Relaxed structures from a DFT study of the etch step (*Si)SiHF2 + H2O(g) → *SiH + SiHF2(OH)(g) (H2O breaking the last Si-Si back bond) on Si(111), with one H on each top Si atom

They can include metastable forms, forms that only their symmetry keeps from distorting, and reference structures, such as a clean host or a free molecule. Many lattices were held, and may come from another functional. Learned potentials proposed many of the starting structures, and made any amorphous part.

A slab (2 F, 18 H and 55 Si atoms), relaxed in r2SCAN+rVV10 with the first 27 atoms held:
75
Lattice="11.531 0 0 -5.7655 9.9861 0 0 0 25" pbc="T T F"
H 1.922 1.11 6
H 5.765 1.11 6
H 9.609 1.11 6
H 0 4.438 6
H 3.844 4.438 6
H 7.687 4.438 6
H -1.922 7.767 6
H 1.922 7.767 6
H 5.766 7.767 6
Si 1.922 1.11 7.496
Si 5.765 1.11 7.496
Si 9.609 1.11 7.496
Si 0 4.438 7.496
Si 3.844 4.438 7.496
Si 7.687 4.438 7.496
Si -1.922 7.767 7.496
Si 1.922 7.767 7.496
Si 5.766 7.767 7.496
Si 0 0 8.28
Si 3.844 0 8.28
Si 7.687 0 8.28
Si -1.922 3.329 8.28
Si 1.922 3.329 8.28
Si 5.766 3.329 8.28
Si -3.844 6.657 8.28
Si 0 6.657 8.28
Si 3.844 6.657 8.28
Si 0 0 10.629
Si -1.92 3.327 10.629
Si 1.921 3.328 10.629
Si 5.767 3.327 10.628
Si -3.842 6.658 10.627
Si -0.001 6.657 10.627
Si 3.843 6.658 10.629
Si -1.921 9.983 10.627
Si 1.923 9.985 10.629
Si 0.001 2.217 11.418
Si 3.844 2.215 11.409
Si 7.689 2.217 11.414
Si -1.921 5.547 11.412
Si 1.921 5.548 11.413
Si 5.769 5.549 11.409
Si -3.843 8.876 11.413
Si 0.001 8.875 11.413
Si 3.845 8.876 11.418
Si 0 2.218 13.77
Si 3.843 2.208 13.758
Si 7.69 2.216 13.765
Si -1.92 5.548 13.761
Si 1.913 5.551 13.764
Si 5.773 5.553 13.758
Si -3.843 8.876 13.762
Si 0 8.872 13.762
Si 3.844 8.875 13.77
Si 1.92 1.106 14.531
Si 5.769 1.105 14.523
Si 9.611 1.108 14.532
Si -0.003 4.436 14.533
Si 3.845 4.436 14.499
Si 7.691 4.436 14.522
Si -1.922 7.766 14.525
Si 1.923 7.768 14.533
Si 5.768 7.768 14.531
H 1.928 1.101 16.025
H 5.765 1.104 16.018
H 9.608 1.11 16.026
H -0.008 4.444 16.026
H 7.69 4.44 16.018
H -1.922 7.765 16.02
H 1.913 7.768 16.026
H 5.778 7.765 16.025
Si 3.869 4.428 16.83
F 2.536 3.745 17.378
F 3.861 5.93 17.368
H 5.011 3.739 17.468

A slab (2 F, 18 H and 55 Si atoms), relaxed in r2SCAN+rVV10 with the first 27 atoms held:
75
Lattice="11.531 0 0 -5.7655 9.9861 0 0 0 25" pbc="T T F"
H 1.922 1.11 6
H 5.765 1.11 6
H 9.609 1.11 6
H 0 4.438 6
H 3.844 4.438 6
H 7.687 4.438 6
H -1.922 7.767 6
H 1.922 7.767 6
H 5.766 7.767 6
Si 1.922 1.11 7.496
Si 5.765 1.11 7.496
Si 9.609 1.11 7.496
Si 0 4.438 7.496
Si 3.844 4.438 7.496
Si 7.687 4.438 7.496
Si -1.922 7.767 7.496
Si 1.922 7.767 7.496
Si 5.766 7.767 7.496
Si 0 0 8.28
Si 3.844 0 8.28
Si 7.687 0 8.28
Si -1.922 3.329 8.28
Si 1.922 3.329 8.28
Si 5.766 3.329 8.28
Si -3.844 6.657 8.28
Si 0 6.657 8.28
Si 3.844 6.657 8.28
Si -0.001 0 10.628
Si 7.689 -0.001 10.629
Si -1.92 3.328 10.629
Si 1.921 3.328 10.629
Si 5.767 3.327 10.628
Si -3.841 6.659 10.626
Si -0.001 6.658 10.626
Si 3.843 6.658 10.629
Si -1.922 9.984 10.626
Si 0 2.218 11.418
Si 3.844 2.215 11.409
Si 7.69 2.218 11.415
Si -1.921 5.548 11.412
Si 1.92 5.548 11.414
Si 5.769 5.549 11.408
Si -3.844 8.877 11.412
Si 0.001 8.877 11.412
Si 3.845 8.876 11.418
Si 0.001 2.219 13.77
Si 3.844 2.207 13.758
Si 7.691 2.217 13.765
Si -1.917 5.55 13.76
Si 1.915 5.552 13.765
Si 5.776 5.555 13.757
Si -3.842 8.877 13.76
Si 0.002 8.873 13.761
Si 3.845 8.876 13.77
Si 1.921 1.106 14.531
Si 5.77 1.105 14.523
Si 9.612 1.108 14.532
Si -0.002 4.436 14.533
Si 3.849 4.436 14.496
Si 7.694 4.438 14.521
Si -1.921 7.767 14.524
Si 1.923 7.769 14.533
Si 5.77 7.77 14.53
H 1.925 1.096 16.024
H 5.768 1.104 16.019
H 9.609 1.108 16.027
H -0.013 4.444 16.026
H 7.695 4.44 16.017
H -1.921 7.767 16.019
H 1.91 7.777 16.026
H 5.781 7.77 16.024
Si 3.848 4.443 16.826
F 3.758 5.948 17.347
F 2.538 3.7 17.354
H 5.01 3.815 17.494

A slab (2 F, 18 H and 55 Si atoms), relaxed in r2SCAN+rVV10 with the first 27 atoms held:
75
Lattice="11.531 0 0 -5.7655 9.9861 0 0 0 27.5" pbc="T T F"
H 1.922 1.11 6
H 5.765 1.11 6
H 9.609 1.11 6
H 0 4.438 6
H 3.844 4.438 6
H 7.687 4.438 6
H -1.922 7.767 6
H 1.922 7.767 6
H 5.766 7.767 6
Si 1.922 1.11 7.496
Si 5.765 1.11 7.496
Si 9.609 1.11 7.496
Si 0 4.438 7.496
Si 3.844 4.438 7.496
Si 7.687 4.438 7.496
Si -1.922 7.767 7.496
Si 1.922 7.767 7.496
Si 5.766 7.767 7.496
Si 0 0 8.28
Si 3.844 0 8.28
Si 7.687 0 8.28
Si -1.922 3.329 8.28
Si 1.922 3.329 8.28
Si 5.766 3.329 8.28
Si -3.844 6.657 8.28
Si 0 6.657 8.28
Si 3.844 6.657 8.28
Si 0 -0.001 10.627
Si 7.689 0 10.629
Si -1.922 3.328 10.628
Si 1.922 3.328 10.628
Si 5.768 3.328 10.629
Si -3.841 6.657 10.627
Si -0.001 6.659 10.626
Si 3.845 6.658 10.629
Si -1.921 9.984 10.626
Si 0 2.218 11.413
Si 3.846 2.216 11.407
Si 7.689 2.218 11.419
Si -1.92 5.546 11.412
Si 1.921 5.549 11.407
Si 5.769 5.548 11.412
Si -3.843 8.876 11.412
Si 0.002 8.877 11.411
Si 3.845 8.876 11.417
Si 0 2.216 13.763
Si 3.847 2.206 13.756
Si 7.689 2.218 13.771
Si -1.922 5.547 13.761
Si 1.917 5.551 13.756
Si 5.777 5.551 13.763
Si -3.841 8.872 13.761
Si 0.002 8.875 13.759
Si 3.847 8.873 13.769
Si 1.922 1.105 14.522
Si 5.77 1.104 14.531
Si 9.611 1.107 14.529
Si 0 4.435 14.522
Si 3.845 4.434 14.493
Si 7.694 4.436 14.534
Si -1.918 7.765 14.523
Si 1.923 7.767 14.529
Si 5.77 7.768 14.533
H 1.926 1.107 16.017
H 5.761 1.096 16.024
H 9.616 1.11 16.024
H 0.003 4.438 16.018
H 7.702 4.446 16.027
H -1.917 7.765 16.018
H 1.913 7.762 16.023
H 5.781 7.77 16.026
Si 3.859 4.439 16.823
F 5.193 3.733 17.34
F 3.913 5.946 17.344
H 2.723 3.779 17.501

A slab (2 F, 20 H, 1 O and 55 Si atoms), relaxed in r2SCAN+rVV10 with the first 27 atoms held:
78
Lattice="11.531 0 0 -5.7655 9.9861 0 0 0 27.5" pbc="T T F"
H 1.922 1.11 6
H 5.765 1.11 6
H 9.609 1.11 6
H 0 4.438 6
H 3.844 4.438 6
H 7.687 4.438 6
H -1.922 7.767 6
H 1.922 7.767 6
H 5.766 7.767 6
Si 1.922 1.11 7.496
Si 5.765 1.11 7.496
Si 9.609 1.11 7.496
Si 0 4.438 7.496
Si 3.844 4.438 7.496
Si 7.687 4.438 7.496
Si -1.922 7.767 7.496
Si 1.922 7.767 7.496
Si 5.766 7.767 7.496
Si 0 0 8.28
Si 3.844 0 8.28
Si 7.687 0 8.28
Si -1.922 3.329 8.28
Si 1.922 3.329 8.28
Si 5.766 3.329 8.28
Si -3.844 6.657 8.28
Si 0 6.657 8.28
Si 3.844 6.657 8.28
Si 3.844 0.005 10.628
Si 7.689 -0.001 10.627
Si -1.923 3.332 10.623
Si 1.927 3.326 10.631
Si 5.761 3.327 10.633
Si -3.844 6.656 10.627
Si -0.001 6.657 10.627
Si 3.844 6.658 10.629
Si 5.763 9.984 10.625
Si -0.002 2.22 11.399
Si 3.844 2.217 11.443
Si 7.69 2.22 11.405
Si -1.922 5.548 11.413
Si 1.923 5.547 11.411
Si 5.766 5.547 11.417
Si -3.842 8.877 11.402
Si 0 8.876 11.404
Si 3.844 8.875 11.418
Si -0.005 2.216 13.741
Si 7.692 2.22 13.75
Si -3.843 8.872 13.745
Si 0.001 8.874 13.748
Si 3.841 2.197 13.81
Si 1.919 5.549 13.762
Si 5.77 5.55 13.77
Si -1.923 5.552 13.764
Si 3.846 8.872 13.77
Si 1.895 1.095 14.525
Si 5.79 1.098 14.527
Si 9.611 1.11 14.515
Si -0.002 4.43 14.516
Si 3.843 4.431 14.526
Si 7.692 4.433 14.527
Si -1.92 7.773 14.52
Si 1.917 7.769 14.524
Si 5.776 7.771 14.527
H 1.807 1.069 16.01
H 5.871 1.069 16.015
H 9.623 1.121 16.011
H 0.003 4.42 16.012
H 7.695 4.423 16.021
H -1.922 7.784 16.014
H 1.884 7.784 16.016
H 5.814 7.797 16.018
Si 3.828 4.682 16.847
F 3.902 6.253 17.142
O 3.812 1.58 17.498
F 5.159 4.092 17.517
H 2.662 4.184 17.605
H 4.652 1.892 17.854
H 3.202 1.616 18.242

A slab (2 F, 20 H, 1 O and 55 Si atoms), relaxed in r2SCAN+rVV10 with the first 27 atoms held:
78
Lattice="11.531 0 0 -5.7655 9.9861 0 0 0 27.5" pbc="T T F"
H 1.922 1.11 6
H 5.765 1.11 6
H 9.609 1.11 6
H 0 4.438 6
H 3.844 4.438 6
H 7.687 4.438 6
H -1.922 7.767 6
H 1.922 7.767 6
H 5.766 7.767 6
Si 1.922 1.11 7.496
Si 5.765 1.11 7.496
Si 9.609 1.11 7.496
Si 0 4.438 7.496
Si 3.844 4.438 7.496
Si 7.687 4.438 7.496
Si -1.922 7.767 7.496
Si 1.922 7.767 7.496
Si 5.766 7.767 7.496
Si 0 0 8.28
Si 3.844 0 8.28
Si 7.687 0 8.28
Si -1.922 3.329 8.28
Si 1.922 3.329 8.28
Si 5.766 3.329 8.28
Si -3.844 6.657 8.28
Si 0 6.657 8.28
Si 3.844 6.657 8.28
Si 0 0 10.626
Si 3.845 0.002 10.628
Si 7.688 0.001 10.628
Si 1.924 3.328 10.629
Si 5.764 3.327 10.63
Si 9.608 3.329 10.628
Si -3.842 6.656 10.626
Si 0 6.657 10.627
Si 3.845 6.657 10.627
Si 0 2.22 11.408
Si 3.844 2.218 11.425
Si 7.687 2.219 11.414
Si -1.921 5.547 11.415
Si 1.923 5.548 11.41
Si 5.769 5.548 11.411
Si -3.842 8.875 11.408
Si 0.001 8.876 11.411
Si 3.844 8.876 11.412
Si -0.005 2.222 13.757
Si 3.852 2.219 13.782
Si 7.688 2.219 13.764
Si -1.921 5.548 13.767
Si 1.924 5.55 13.758
Si 5.774 5.549 13.758
Si -3.842 8.868 13.757
Si 0.003 8.879 13.76
Si 3.846 8.876 13.762
Si 1.918 1.104 14.503
Si 5.775 1.105 14.537
Si 9.61 1.109 14.523
Si 0.005 4.439 14.522
Si 3.85 4.448 14.515
Si 7.691 4.436 14.531
Si -1.917 7.769 14.524
Si 1.923 7.767 14.523
Si 5.767 7.765 14.524
H 1.876 1.078 16.004
H 5.789 1.094 16.028
H 9.616 1.111 16.019
H 0.01 4.431 16.018
H 7.688 4.436 16.025
H 3.857 4.483 16.006
H -1.92 7.776 16.02
H 1.925 7.768 16.018
H 5.767 7.764 16.02
H 3.151 1.545 17.471
O 3.839 2.138 17.786
H 2.252 4.13 18.265
Si 3.455 3.414 18.7
F 4.708 4.371 18.651
F 3.256 2.995 20.21

A slab (2 F, 20 H, 1 O and 55 Si atoms), relaxed in r2SCAN+rVV10 with the first 27 atoms held:
78
Lattice="11.531 0 0 -5.7655 9.9861 0 0 0 27.5" pbc="T T F"
H 1.922 1.11 6
H 5.765 1.11 6
H 9.609 1.11 6
H 0 4.438 6
H 3.844 4.438 6
H 7.687 4.438 6
H -1.922 7.767 6
H 1.922 7.767 6
H 5.766 7.767 6
Si 1.922 1.11 7.496
Si 5.765 1.11 7.496
Si 9.609 1.11 7.496
Si 0 4.438 7.496
Si 3.844 4.438 7.496
Si 7.687 4.438 7.496
Si -1.922 7.767 7.496
Si 1.922 7.767 7.496
Si 5.766 7.767 7.496
Si 0 0 8.28
Si 3.844 0 8.28
Si 7.687 0 8.28
Si -1.922 3.329 8.28
Si 1.922 3.329 8.28
Si 5.766 3.329 8.28
Si -3.844 6.657 8.28
Si 0 6.657 8.28
Si 3.844 6.657 8.28
Si 7.689 0.005 10.632
Si 1.921 3.328 10.626
Si 5.773 3.325 10.632
Si 9.604 3.325 10.631
Si -3.841 6.658 10.626
Si 0 6.658 10.625
Si 3.844 6.658 10.627
Si -5.766 9.984 10.626
Si -1.92 9.984 10.625
Si 0 2.218 11.408
Si 3.845 2.218 11.402
Si 7.689 2.217 11.447
Si -1.92 5.545 11.408
Si 1.922 5.548 11.407
Si 5.768 5.548 11.407
Si -3.842 8.877 11.411
Si 0.004 8.876 11.409
Si 3.844 8.876 11.414
Si 3.848 2.203 13.748
Si -0.002 2.213 13.755
Si 7.692 2.215 13.814
Si -1.921 5.549 13.754
Si 1.915 5.553 13.757
Si 5.78 5.556 13.755
Si -3.84 8.872 13.76
Si 0.004 8.874 13.756
Si 3.847 8.876 13.764
Si 1.921 1.107 14.516
Si 5.759 1.097 14.539
Si 9.624 1.1 14.546
Si -0.002 4.431 14.517
Si 3.849 4.433 14.482
Si 7.694 4.448 14.536
Si -1.916 7.765 14.52
Si 1.926 7.77 14.53
Si 5.769 7.77 14.529
H 1.926 1.112 16.012
H 5.691 1.06 16.028
H 9.683 1.076 16.034
H -0.004 4.434 16.013
H 7.699 4.517 16.027
H -1.915 7.763 16.015
H 1.917 7.765 16.023
H 5.779 7.769 16.022
Si 3.832 4.442 16.81
F 5.127 3.675 17.372
F 3.956 5.935 17.353
O 7.628 2.085 17.498
H 2.665 3.825 17.477
H 6.832 2.624 17.579
H 8.298 2.573 17.987

A slab (2 F, 20 H, 1 O and 55 Si atoms), relaxed in r2SCAN+rVV10 with the first 27 atoms held:
78
Lattice="11.531 0 0 -5.7655 9.9861 0 0 0 27.5" pbc="T T F"
H 1.922 1.11 6
H 5.765 1.11 6
H 9.609 1.11 6
H 0 4.438 6
H 3.844 4.438 6
H 7.687 4.438 6
H -1.922 7.767 6
H 1.922 7.767 6
H 5.766 7.767 6
Si 1.922 1.11 7.496
Si 5.765 1.11 7.496
Si 9.609 1.11 7.496
Si 0 4.438 7.496
Si 3.844 4.438 7.496
Si 7.687 4.438 7.496
Si -1.922 7.767 7.496
Si 1.922 7.767 7.496
Si 5.766 7.767 7.496
Si 0 0 8.28
Si 3.844 0 8.28
Si 7.687 0 8.28
Si -1.922 3.329 8.28
Si 1.922 3.329 8.28
Si 5.766 3.329 8.28
Si -3.844 6.657 8.28
Si 0 6.657 8.28
Si 3.844 6.657 8.28
Si 0 -0.001 10.627
Si 7.689 0.003 10.631
Si 1.92 3.329 10.627
Si 5.771 3.325 10.63
Si 9.606 3.325 10.631
Si -3.841 6.658 10.625
Si 0 6.657 10.626
Si 3.843 6.658 10.628
Si -1.92 9.983 10.625
Si 0 2.218 11.412
Si 3.844 2.216 11.402
Si 7.689 2.217 11.44
Si -1.921 5.545 11.409
Si 1.922 5.547 11.413
Si 5.768 5.548 11.404
Si -3.843 8.876 11.41
Si 0.003 8.876 11.411
Si 3.844 8.876 11.415
Si 3.846 2.203 13.747
Si 0 2.216 13.76
Si 7.693 2.214 13.803
Si -1.918 5.549 13.756
Si 1.913 5.553 13.764
Si 5.779 5.556 13.75
Si -3.84 8.875 13.759
Si 0.003 8.872 13.76
Si 3.846 8.877 13.765
Si 1.921 1.108 14.522
Si 5.761 1.099 14.532
Si 9.623 1.102 14.544
Si -0.003 4.432 14.529
Si 3.85 4.433 14.481
Si 7.693 4.446 14.527
Si -1.919 7.765 14.521
Si 1.927 7.77 14.534
Si 5.769 7.77 14.526
H 1.931 1.108 16.017
H 5.703 1.073 16.023
H 9.665 1.084 16.034
H -0.014 4.438 16.023
H 7.688 4.5 16.021
H -1.92 7.763 16.016
H 1.92 7.766 16.028
H 5.778 7.765 16.019
Si 3.876 4.411 16.807
H 4.99 3.66 17.44
F 2.527 3.779 17.372
F 3.954 5.897 17.379
O 7.644 2.08 17.593
H 6.799 2.521 17.728
H 8.285 2.654 18.024

A slab (2 F, 20 H, 1 O and 55 Si atoms), relaxed in r2SCAN+rVV10 with the first 27 atoms held:
78
Lattice="11.531 0 0 -5.7655 9.9861 0 0 0 27.5" pbc="T T F"
H 1.922 1.11 6
H 5.765 1.11 6
H 9.609 1.11 6
H 0 4.438 6
H 3.844 4.438 6
H 7.687 4.438 6
H -1.922 7.767 6
H 1.922 7.767 6
H 5.766 7.767 6
Si 1.922 1.11 7.496
Si 5.765 1.11 7.496
Si 9.609 1.11 7.496
Si 0 4.438 7.496
Si 3.844 4.438 7.496
Si 7.687 4.438 7.496
Si -1.922 7.767 7.496
Si 1.922 7.767 7.496
Si 5.766 7.767 7.496
Si 0 0 8.28
Si 3.844 0 8.28
Si 7.687 0 8.28
Si -1.922 3.329 8.28
Si 1.922 3.329 8.28
Si 5.766 3.329 8.28
Si -3.844 6.657 8.28
Si 0 6.657 8.28
Si 3.844 6.657 8.28
Si 3.843 0.009 10.629
Si 7.69 -0.001 10.626
Si 11.529 0 10.625
Si -1.922 3.33 10.624
Si 1.929 3.325 10.634
Si 5.76 3.326 10.634
Si 0.001 6.651 10.624
Si 3.844 6.656 10.628
Si 7.687 6.653 10.625
Si -0.001 2.22 11.406
Si 7.689 2.22 11.405
Si -1.922 5.546 11.414
Si 1.924 5.545 11.415
Si 5.766 5.546 11.415
Si -3.842 8.875 11.395
Si -0.001 8.873 11.39
Si 3.845 8.874 11.416
Si 3.845 2.219 11.458
Si -3.844 8.865 13.736
Si 0.001 8.864 13.729
Si -0.008 2.223 13.751
Si 3.845 2.21 13.836
Si 7.697 2.224 13.751
Si -1.922 5.542 13.764
Si 1.93 5.542 13.766
Si 5.76 5.543 13.766
Si 3.844 8.874 13.769
Si 1.895 1.088 14.513
Si 5.796 1.085 14.508
Si 9.61 1.109 14.522
Si 0.004 4.437 14.528
Si 7.686 4.437 14.53
Si -1.92 7.767 14.508
Si 1.914 7.767 14.517
Si 5.773 7.767 14.519
Si 3.846 4.438 14.578
H 1.796 1.025 16.004
H 5.902 1.016 15.999
H 9.608 1.118 16.017
H -0.001 4.431 16.022
H 7.691 4.429 16.023
H -1.916 7.788 16.004
H 1.867 7.798 16.009
H 5.814 7.793 16.011
Si 3.85 4.965 16.861
H 3.815 6.443 16.962
H 4.536 1.486 17.252
H 3.027 1.696 17.407
O 3.868 2.165 17.398
F 2.547 4.479 17.634
F 5.181 4.542 17.618

A slab (2 F, 20 H, 1 O and 55 Si atoms), relaxed in r2SCAN+rVV10 with the first 27 atoms held:
78
Lattice="11.531 0 0 -5.7655 9.9861 0 0 0 27.5" pbc="T T F"
H 1.922 1.11 6
H 5.765 1.11 6
H 9.609 1.11 6
H 0 4.438 6
H 3.844 4.438 6
H 7.687 4.438 6
H -1.922 7.767 6
H 1.922 7.767 6
H 5.766 7.767 6
Si 1.922 1.11 7.496
Si 5.765 1.11 7.496
Si 9.609 1.11 7.496
Si 0 4.438 7.496
Si 3.844 4.438 7.496
Si 7.687 4.438 7.496
Si -1.922 7.767 7.496
Si 1.922 7.767 7.496
Si 5.766 7.767 7.496
Si 0 0 8.28
Si 3.844 0 8.28
Si 7.687 0 8.28
Si -1.922 3.329 8.28
Si 1.922 3.329 8.28
Si 5.766 3.329 8.28
Si -3.844 6.657 8.28
Si 0 6.657 8.28
Si 3.844 6.657 8.28
Si -1.923 3.33 10.622
Si 1.924 3.328 10.629
Si 5.764 3.326 10.63
Si -3.842 6.657 10.627
Si 0.001 6.662 10.628
Si 3.846 6.657 10.628
Si -5.763 9.984 10.627
Si -1.921 9.983 10.63
Si 1.92 9.985 10.629
Si -0.003 2.22 11.399
Si 3.844 2.213 11.422
Si 7.69 2.219 11.409
Si -1.918 5.547 11.407
Si 1.923 5.548 11.41
Si 5.769 5.546 11.412
Si -3.842 8.874 11.42
Si 0 8.879 11.426
Si 3.845 8.876 11.413
Si -0.004 2.218 13.742
Si 3.844 2.2 13.778
Si 7.689 2.221 13.755
Si 5.78 5.549 13.763
Si -1.917 5.552 13.752
Si 1.918 5.553 13.76
Si -3.838 8.871 13.772
Si -0.003 8.881 13.782
Si 3.844 8.877 13.764
Si 1.903 1.106 14.524
Si 5.781 1.114 14.546
Si 9.611 1.113 14.517
Si 0.001 4.432 14.515
Si 3.848 4.435 14.499
Si 7.704 4.436 14.524
Si -1.918 7.759 14.542
Si 1.924 7.771 14.531
Si 5.766 7.767 14.527
H 1.832 1.12 16.011
H 5.818 1.145 16.036
H 9.62 1.119 16.012
H 0.007 4.429 16.012
H 7.723 4.441 16.016
H -1.921 7.713 16.032
H 1.93 7.765 16.026
H 5.762 7.758 16.024
Si 3.86 4.436 16.833
F 3.185 3.083 17.38
F 5.355 4.398 17.387
O 3.903 0.145 17.501
H 3.164 5.548 17.514
H 3.702 1.087 17.557
H -2.573 9.708 17.991
